Relaxed structures: I-4 ZnGa2Te4(100) on F-43m AlP(100)

2 cells of ZnGa2Te4(100) on 10 of AlP(100), with [010] along [02-1]; the film is strained by +3.3% and +2.2% in the plane and −2.6% along its normal. The learned potential PET-MAD placed the film on the substrate, for up to three pairs of terminations. DFT then relaxed up to 6 Å on each side of the interface, with the rest of the substrate held and the rest of the film rigid, and the same atoms of each slab alone.

The interface (70 Al, 32 Ga, 70 P, 64 Te and 16 Zn atoms), relaxed in r2SCAN+rVV10:
252
Lattice="-3.8633 11.59 0 -11.59 -3.8633 0 0 0 57.6" pbc="T T F"
P -5.793 -0.013 7.173
P -9.656 3.85 7.173
P -1.93 3.85 7.173
P -13.52 7.714 7.173
P -5.793 7.714 7.173
Al -12.085 0.002 8.87
Al -7.234 -0.001 8.865
Al -4.359 0.002 8.87
Al -11.097 3.862 8.865
Al -8.222 3.865 8.87
Al -3.37 3.862 8.865
Al -14.96 7.725 8.865
Al -12.085 7.729 8.87
Al -7.234 7.725 8.865
Al -4.359 7.729 8.87
P -11.588 -1.932 10.138
P -7.73 -1.929 10.14
P -11.594 1.934 10.14
P -7.725 1.931 10.138
P -3.867 1.934 10.14
P -11.588 5.794 10.138
P -7.73 5.797 10.14
P -3.861 5.794 10.138
P -7.725 9.658 10.138
P -3.867 9.661 10.14
Al -9.658 -1.901 11.521
Al -9.657 1.899 11.516
Al -1.93 1.899 11.516
Al -13.521 1.963 11.521
Al -5.795 1.963 11.521
Al -13.52 5.763 11.516
Al -9.658 5.826 11.521
Al -5.794 5.763 11.516
Al -9.657 9.626 11.516
Al -5.795 9.689 11.521
P -9.659 0 12.896
P -5.794 -0.003 12.857
P -1.932 0 12.896
P -13.522 3.864 12.896
P -9.658 3.861 12.857
P -5.795 3.864 12.896
P -1.931 3.861 12.857
P -13.521 7.724 12.857
P -9.659 7.727 12.896
P -5.794 7.724 12.857
Al -11.59 0 14.238
Al -7.727 0 14.238
Al -3.863 0 14.238
Al 0 0 14.238
Al -11.59 3.863 14.238
Al -7.727 3.863 14.238
Al -3.863 3.863 14.238
Al -11.59 7.727 14.238
Al -7.727 7.727 14.238
Al -3.863 7.727 14.238
P -11.59 -1.932 15.603
P -7.727 -1.932 15.603
P -11.59 1.932 15.603
P -7.727 1.932 15.603
P -3.863 1.932 15.603
P -11.59 5.795 15.603
P -7.727 5.795 15.603
P -3.863 5.795 15.603
P -7.727 9.658 15.603
P -3.863 9.658 15.603
Al -9.658 -1.932 16.969
Al -5.795 -1.932 16.969
Al -9.658 1.932 16.969
Al -5.795 1.932 16.969
Al -1.932 1.932 16.969
Al -13.522 5.795 16.969
Al -9.658 5.795 16.969
Al -5.795 5.795 16.969
Al -1.932 5.795 16.969
Al -5.795 9.658 16.969
P -9.658 0 18.335
P -5.795 0 18.335
P -1.932 0 18.335
P -13.522 3.863 18.335
P -9.658 3.863 18.335
P -5.795 3.863 18.335
P -1.932 3.863 18.335
P -13.522 7.727 18.335
P -9.658 7.727 18.335
P -5.795 7.727 18.335
Al -11.59 0 19.701
Al -7.727 0 19.701
Al -3.863 0 19.701
Al 0 0 19.701
Al -11.59 3.863 19.701
Al -7.727 3.863 19.701
Al -3.863 3.863 19.701
Al -11.59 7.727 19.701
Al -7.727 7.727 19.701
Al -3.863 7.727 19.701
P -7.732 -1.924 21.034
P -3.868 5.795 21.037
P -11.601 -1.925 21.093
P -11.579 1.917 21.05
P -7.705 1.931 21.08
P -3.854 1.927 21.072
P -11.599 5.792 21.08
P -7.75 5.802 21.066
P -7.699 9.66 21.092
P -3.878 9.659 21.078
Al -9.632 -1.877 22.421
Al -5.816 -1.931 22.394
Al -9.657 1.918 22.427
Al -13.541 5.788 22.44
Al -5.798 5.846 22.393
Al -1.932 5.752 22.378
Al -5.764 1.949 22.458
Al -1.954 1.897 22.47
Al -9.671 5.779 22.462
Al -5.77 9.648 22.503
P -13.574 3.794 23.744
P -9.581 0.02 23.837
P -5.788 -0.02 23.802
P -9.663 3.819 23.806
P -5.825 3.938 23.759
P -1.948 3.85 23.817
P -13.533 7.777 23.754
P -9.681 7.752 23.78
P -1.89 0.001 23.926
P -5.802 7.7 23.865
Al -3.908 4.307 25.037
Al -3.885 -0.539 25.07
Al -11.558 -0.107 25.128
Al -11.65 3.816 25.086
Al -11.623 7.714 25.116
Al -7.722 3.809 25.234
Al -3.843 7.54 25.221
Al -7.781 7.764 25.23
Al -11.483 -3.643 25.263
Al -7.649 0.246 25.271
P -12.152 5.758 26.394
P -6.914 2.053 26.492
P -11.81 -1.799 26.667
Te -8.538 5.773 26.742
P -7.4 9.522 26.7
Te -11.393 1.87 26.826
Te -14.74 5.779 26.779
P -4.152 5.78 26.77
Te -7.718 -1.91 26.881
Ga -2.221 5.548 28.095
Zn -9.229 9.268 28.132
Ga -10.066 -1.485 28.242
Zn -7.772 2.49 28.545
Ga -1.522 -0.07 28.568
Ga -11.747 5.463 28.676
Te -2.88 3.266 29.522
Te -6.838 4.781 29.674
Te -5.303 8.684 29.713
Te -9.207 0.752 29.801
Te -4.912 -0.416 29.863
Te -12.818 3.423 29.886
Te -10.433 7.295 29.875
Te -10.706 -3.155 30.075
Zn -1.069 2.086 31.239
Ga -4.873 3.987 31.25
Ga -7.043 0.192 31.303
Ga -8.675 5.868 31.291
Zn -3.385 8.057 31.338
Ga -6.971 9.813 31.317
Te -7.944 -1.853 32.65
Te -9.876 3.942 32.65
Te -11.71 0.257 32.656
Te -13.641 6.052 32.656
Te -5.858 2.028 32.832
Te -7.79 7.823 32.832
Te -2.211 0.201 32.852
Te -4.143 5.996 32.852
Ga -9.829 -0.808 34.204
Zn -7.902 3.044 34.2
Ga -11.761 4.987 34.204
Ga -2.095 4.995 34.192
Zn -9.833 8.839 34.2
Ga -4.027 10.79 34.192
Te -4.949 -0.709 35.568
Te -3.115 2.976 35.561
Te -6.881 5.086 35.568
Te -5.047 8.771 35.561
Te -10.687 -2.801 35.743
Te -12.619 2.994 35.743
Te -8.972 1.167 35.763
Te -10.904 6.962 35.763
Ga -6.924 0.165 37.104
Zn -1.141 2.078 37.112
Ga -5 4.021 37.115
Ga -8.856 5.96 37.104
Zn -3.073 7.874 37.112
Ga -6.932 9.816 37.115
Te -7.944 -1.853 38.473
Te -11.71 0.257 38.479
Te -9.876 3.942 38.473
Te -13.641 6.052 38.479
Te -2.211 0.201 38.675
Te -5.858 2.028 38.655
Te -4.143 5.996 38.675
Te -7.79 7.823 38.655
Ga -9.829 -0.808 40.027
Zn -7.902 3.044 40.023
Ga -11.761 4.987 40.027
Ga -2.095 4.995 40.016
Zn -9.833 8.839 40.023
Ga -4.027 10.79 40.016
Te -4.949 -0.709 41.391
Te -3.115 2.976 41.384
Te -6.881 5.086 41.391
Te -5.047 8.771 41.384
Te -10.687 -2.801 41.567
Te -8.972 1.167 41.586
Te -12.619 2.994 41.567
Te -10.904 6.962 41.586
Ga -6.924 0.165 42.927
Zn -1.141 2.078 42.935
Ga -5 4.021 42.938
Ga -8.856 5.96 42.927
Zn -3.073 7.874 42.935
Ga -6.932 9.816 42.938
Te -7.944 -1.853 44.296
Te -11.71 0.257 44.302
Te -9.876 3.942 44.296
Te -13.641 6.052 44.302
Te -2.211 0.201 44.498
Te -5.858 2.028 44.478
Te -4.143 5.996 44.498
Te -7.79 7.823 44.478
Zn -7.943 3.016 45.834
Ga -2.077 4.992 45.841
Zn -9.875 8.811 45.834
Ga -4.009 10.787 45.841
Ga -9.842 -0.832 45.854
Ga -11.773 4.963 45.854
Te -4.867 -0.794 47.159
Te -3.214 3.022 47.158
Te -6.799 5.001 47.159
Te -5.146 8.817 47.158
Te -10.716 -2.786 47.435
Te -12.648 3.009 47.435
Te -8.971 1.128 47.461
Te -10.903 6.923 47.461
Ga -6.578 0.663 48.386
Zn -1.515 1.553 48.445
Ga -8.51 6.457 48.386
Zn -3.447 7.348 48.445
Ga -4.943 4.078 48.944
Ga -6.874 9.873 48.944
Te -5.981 2.134 50.343
Te -7.912 7.929 50.343
Te -2.056 0.105 50.434
Te -3.987 5.9 50.434

The strained slab of I-4 ZnGa2Te4(100) alone (32 Ga, 64 Te and 16 Zn atoms), relaxed in r2SCAN+rVV10:
112
Lattice="-3.8633 11.59 0 -11.59 -3.8633 0 0 0 38.4" pbc="T T F"
Te -7.889 -1.699 7.338
Te -9.82 4.097 7.338
Te -11.771 0.073 7.449
Te -13.703 5.868 7.449
Ga -9.747 -0.825 8.821
Ga -11.679 4.97 8.82
Zn -8.526 3.239 9.317
Zn -10.458 9.034 9.318
Ga -13.09 0.943 9.4
Ga -15.022 6.738 9.401
Te -4.953 -0.733 10.333
Te -3.163 3.009 10.31
Te -6.885 5.063 10.333
Te -5.094 8.804 10.31
Te -10.686 -2.666 10.619
Te -8.994 1.05 10.614
Te -12.617 3.128 10.619
Te -10.926 6.845 10.614
Ga -6.899 0.172 11.913
Zn -1.212 2.086 11.932
Ga -5.027 4.033 11.929
Ga -8.831 5.967 11.913
Zn -3.143 7.88 11.932
Ga -6.958 9.828 11.929
Te -7.944 -1.853 13.285
Te -11.709 0.257 13.292
Te -9.875 3.942 13.285
Te -13.64 6.052 13.292
Te -2.21 0.201 13.487
Te -5.857 2.028 13.467
Te -4.142 5.996 13.487
Te -7.789 7.823 13.467
Ga -9.828 -0.808 14.839
Zn -7.901 3.044 14.836
Ga -11.76 4.987 14.839
Ga -2.094 4.995 14.828
Zn -9.832 8.839 14.836
Ga -4.026 10.79 14.828
Te -4.948 -0.709 16.203
Te -3.114 2.976 16.197
Te -6.88 5.086 16.203
Te -5.046 8.771 16.197
Te -10.686 -2.801 16.379
Te -8.971 1.167 16.399
Te -12.618 2.994 16.379
Te -10.903 6.962 16.399
Ga -6.923 0.165 17.74
Zn -1.14 2.078 17.747
Ga -8.855 5.96 17.74
Zn -3.072 7.874 17.747
Ga -4.999 4.021 17.751
Ga -6.931 9.816 17.751
Te -7.944 -1.853 19.108
Te -11.709 0.257 19.115
Te -9.875 3.942 19.108
Te -13.64 6.052 19.115
Te -2.21 0.201 19.31
Te -5.857 2.028 19.291
Te -4.142 5.996 19.31
Te -7.789 7.823 19.291
Ga -9.828 -0.808 20.663
Zn -7.901 3.044 20.659
Ga -11.76 4.987 20.663
Ga -2.094 4.995 20.651
Zn -9.832 8.839 20.659
Ga -4.026 10.79 20.651
Te -4.948 -0.709 22.026
Te -3.114 2.976 22.02
Te -6.88 5.086 22.026
Te -5.046 8.771 22.02
Te -10.686 -2.801 22.202
Te -8.971 1.167 22.222
Te -12.618 2.994 22.202
Te -10.903 6.962 22.222
Ga -6.923 0.165 23.563
Zn -1.14 2.078 23.57
Ga -4.999 4.021 23.574
Ga -8.855 5.96 23.563
Zn -3.072 7.874 23.57
Ga -6.931 9.816 23.574
Te -7.944 -1.853 24.931
Te -11.709 0.257 24.938
Te -9.875 3.942 24.931
Te -13.64 6.052 24.938
Te -2.21 0.201 25.134
Te -5.857 2.028 25.114
Te -4.142 5.996 25.134
Te -7.789 7.823 25.114
Ga -9.841 -0.832 26.49
Zn -7.942 3.016 26.47
Ga -11.772 4.963 26.49
Ga -2.076 4.992 26.477
Zn -9.874 8.811 26.47
Ga -4.008 10.787 26.477
Te -4.867 -0.794 27.795
Te -3.213 3.022 27.794
Te -6.798 5.001 27.795
Te -5.145 8.817 27.794
Te -10.715 -2.786 28.071
Te -8.97 1.128 28.097
Te -12.647 3.009 28.071
Te -10.902 6.923 28.097
Ga -6.577 0.663 29.022
Ga -8.509 6.457 29.022
Zn -1.514 1.553 29.081
Zn -3.446 7.348 29.081
Ga -4.942 4.078 29.579
Ga -6.873 9.873 29.579
Te -5.98 2.134 30.979
Te -7.911 7.929 30.979
Te -2.055 0.105 31.07
Te -3.986 5.9 31.07

The interface (70 Al, 32 Ga, 70 P, 64 Te and 16 Zn atoms), relaxed in r2SCAN+rVV10:
252
Lattice="-3.8633 11.59 0 -11.59 -3.8633 0 0 0 56" pbc="T T F"
Al -9.655 -1.929 6.543
P -5.792 -0.247 6.515
P -9.658 0.253 6.516
P -1.931 0.253 6.516
Al -13.518 1.935 6.543
Al -5.791 1.935 6.543
P -9.656 3.616 6.515
P -1.929 3.616 6.515
P -13.521 4.116 6.516
P -5.794 4.116 6.516
Al -9.655 5.798 6.543
P -13.519 7.479 6.515
P -5.792 7.479 6.515
P -9.658 7.98 6.516
Al -5.791 9.661 6.543
Al -11.589 -3.863 7.923
Al -11.59 -0.003 7.926
Al -7.725 0 7.923
Al -3.864 -0.003 7.926
Al -11.589 3.863 7.923
Al -7.727 3.86 7.926
Al -3.862 3.863 7.923
Al -11.59 7.724 7.926
Al -7.725 7.727 7.923
Al -3.864 7.724 7.926
P -11.573 -1.934 9.316
P -7.743 -1.933 9.314
P -11.607 1.93 9.314
P -7.709 1.929 9.316
P -3.88 1.931 9.314
P -11.573 5.792 9.316
P -7.743 5.794 9.314
P -3.846 5.792 9.316
P -7.709 9.656 9.316
P -3.88 9.657 9.314
Al -9.655 -1.931 10.691
Al -5.795 -1.933 10.666
Al -13.519 1.932 10.691
Al -9.658 1.931 10.666
Al -5.792 1.932 10.691
Al -1.932 1.931 10.666
Al -13.522 5.794 10.666
Al -9.656 5.796 10.691
Al -5.795 5.794 10.666
Al -5.792 9.659 10.691
P -9.658 0 12.043
P -5.795 0 12.043
P -1.932 0 12.043
P -13.522 3.863 12.043
P -9.658 3.863 12.043
P -5.795 3.863 12.043
P -1.932 3.863 12.043
P -13.522 7.727 12.043
P -9.658 7.727 12.043
P -5.795 7.727 12.043
Al -11.59 0 13.409
Al -7.727 0 13.409
Al -3.863 0 13.409
Al 0 0 13.409
Al -11.59 3.863 13.409
Al -7.727 3.863 13.409
Al -3.863 3.863 13.409
Al -11.59 7.727 13.409
Al -7.727 7.727 13.409
Al -3.863 7.727 13.409
P -11.59 -1.932 14.775
P -7.727 -1.932 14.775
P -11.59 1.932 14.775
P -7.727 1.932 14.775
P -3.863 1.932 14.775
P -11.59 5.795 14.775
P -7.727 5.795 14.775
P -3.863 5.795 14.775
P -7.727 9.658 14.775
P -3.863 9.658 14.775
Al -9.658 -1.932 16.141
Al -5.795 -1.932 16.141
Al -9.658 1.932 16.141
Al -5.795 1.932 16.141
Al -1.932 1.932 16.141
Al -13.522 5.795 16.141
Al -9.658 5.795 16.141
Al -5.795 5.795 16.141
Al -1.932 5.795 16.141
Al -5.795 9.658 16.141
P -9.658 0 17.506
P -5.795 0 17.506
P -1.932 0 17.506
P -13.522 3.863 17.506
P -9.658 3.863 17.506
P -5.795 3.863 17.506
P -1.932 3.863 17.506
P -13.522 7.727 17.506
P -9.658 7.727 17.506
P -5.795 7.727 17.506
Al -3.854 7.774 18.836
Al -11.586 -3.853 18.879
Al -3.854 -0.052 18.852
Al -11.591 0.01 18.868
Al -7.728 -0.013 18.91
Al -7.724 3.835 18.87
Al -11.593 3.885 18.896
Al -3.866 3.865 18.862
Al -7.73 7.73 18.877
Al -11.601 7.763 18.904
P -3.836 5.846 20.132
P -11.583 -1.912 20.209
P -11.579 1.934 20.212
P -3.843 1.89 20.161
P -3.851 9.664 20.221
P -7.737 -1.907 20.343
P -7.741 5.747 20.3
P -11.626 5.831 20.276
P -7.719 9.634 20.253
P -7.742 1.956 20.392
Al -5.643 1.747 21.639
Al -1.939 1.924 21.564
Al -1.941 5.827 21.552
Al -5.678 5.982 21.551
Al -5.755 9.654 21.616
Al -9.75 -1.89 21.703
Al -13.579 5.77 21.689
Al -9.742 5.794 21.71
Al -9.602 9.667 21.694
Al -9.831 1.897 21.794
Al -7.734 3.84 22.16
P -5.508 3.903 22.73
P -1.628 0.019 22.933
P -2.267 3.898 22.861
P -13.302 3.797 23.006
Al -11.614 7.803 23.01
P -9.745 3.878 23.122
P -13.804 7.738 23.094
P -9.419 7.725 23.106
P -5.99 7.755 23.054
P -9.603 -0.021 23.197
P -5.917 -0.013 23.157
Al -11.795 -0.219 23.69
Al -3.723 -0.179 23.651
Al -3.839 7.696 23.761
Te -5.186 4.577 25.266
Te -1.261 2.194 25.77
Te -3.241 9.188 25.906
Te -7.502 9.891 25.921
Ga -3.212 3.644 26.766
Ga -5.293 9.616 27.396
Ga -4.857 -0.297 27.687
Zn -13.527 3.95 27.657
Ga -5.96 5.318 27.822
Zn -11.426 -1.866 27.864
Te -8.151 3.784 28.582
Te -6.41 -2.107 28.669
Te -9.961 0.09 28.654
Te -4.209 1.92 28.718
Te -2.421 5.502 28.657
Te -11.915 5.771 28.655
Te -6.137 7.745 29.007
Te -0.558 -0.103 29.128
Ga -11.973 0.935 30.212
Zn -6.301 2.832 30.206
Ga -9.987 4.74 30.215
Zn -8.236 8.64 30.246
Ga -8.18 -1.008 30.28
Ga -13.85 6.665 30.253
Te -3.247 -0.933 31.603
Te -1.413 2.752 31.596
Te -5.178 4.863 31.603
Te -3.345 8.547 31.596
Te -7.27 0.943 31.798
Te -10.916 2.77 31.779
Te -9.202 6.738 31.798
Te -12.848 8.565 31.779
Zn -11.029 -2.009 33.147
Ga -5.222 -0.059 33.139
Zn -12.96 3.786 33.147
Ga -7.154 5.736 33.139
Ga -3.298 3.797 33.15
Ga -5.229 9.592 33.15
Te -6.242 -2.077 34.508
Te -10.008 0.033 34.514
Te -8.174 3.718 34.508
Te -11.939 5.828 34.514
Te -0.509 -0.023 34.71
Te -4.156 1.804 34.69
Te -2.441 5.772 34.71
Te -6.087 7.599 34.69
Ga -8.127 -1.032 36.062
Ga -11.983 0.907 36.05
Zn -6.199 2.82 36.058
Ga -10.059 4.763 36.062
Ga -13.914 6.702 36.05
Zn -8.131 8.615 36.058
Te -3.247 -0.933 37.426
Te -1.413 2.752 37.419
Te -5.178 4.863 37.426
Te -3.345 8.547 37.419
Te -7.27 0.943 37.621
Te -10.916 2.77 37.602
Te -9.202 6.738 37.621
Te -12.848 8.565 37.602
Zn -11.029 -2.009 38.97
Ga -5.222 -0.059 38.962
Zn -12.96 3.786 38.97
Ga -3.298 3.797 38.974
Ga -7.154 5.736 38.962
Ga -5.229 9.592 38.974
Te -6.242 -2.077 40.331
Te -10.008 0.033 40.337
Te -8.174 3.718 40.331
Te -11.939 5.828 40.337
Te -0.509 -0.023 40.533
Te -4.156 1.804 40.513
Te -2.441 5.772 40.533
Te -6.087 7.599 40.513
Ga -8.127 -1.032 41.885
Ga -11.983 0.907 41.874
Zn -6.199 2.82 41.881
Ga -10.059 4.763 41.885
Ga -13.914 6.702 41.874
Zn -8.131 8.615 41.881
Te -3.247 -0.933 43.249
Te -1.413 2.752 43.242
Te -5.178 4.863 43.249
Te -3.345 8.547 43.242
Te -7.27 0.943 43.444
Te -10.916 2.77 43.425
Te -9.202 6.738 43.444
Te -12.848 8.565 43.425
Zn -11.07 -2.038 44.781
Ga -5.204 -0.062 44.787
Zn -13.002 3.757 44.781
Ga -3.31 3.773 44.8
Ga -7.136 5.734 44.787
Ga -5.242 9.568 44.8
Te -6.341 -2.031 46.105
Te -9.926 -0.052 46.106
Te -8.273 3.764 46.105
Te -11.858 5.743 46.106
Te -0.508 -0.062 46.408
Te -4.185 1.819 46.382
Te -2.44 5.733 46.408
Te -6.116 7.614 46.382
Ga -11.637 1.404 47.333
Ga -13.569 7.199 47.333
Zn -6.574 2.295 47.391
Zn -8.505 8.09 47.391
Ga -8.07 -0.975 47.89
Ga -10.001 4.82 47.89
Te -9.108 -2.919 49.29
Te -11.039 2.876 49.29
Te -7.114 0.847 49.381
Te -9.046 6.642 49.381
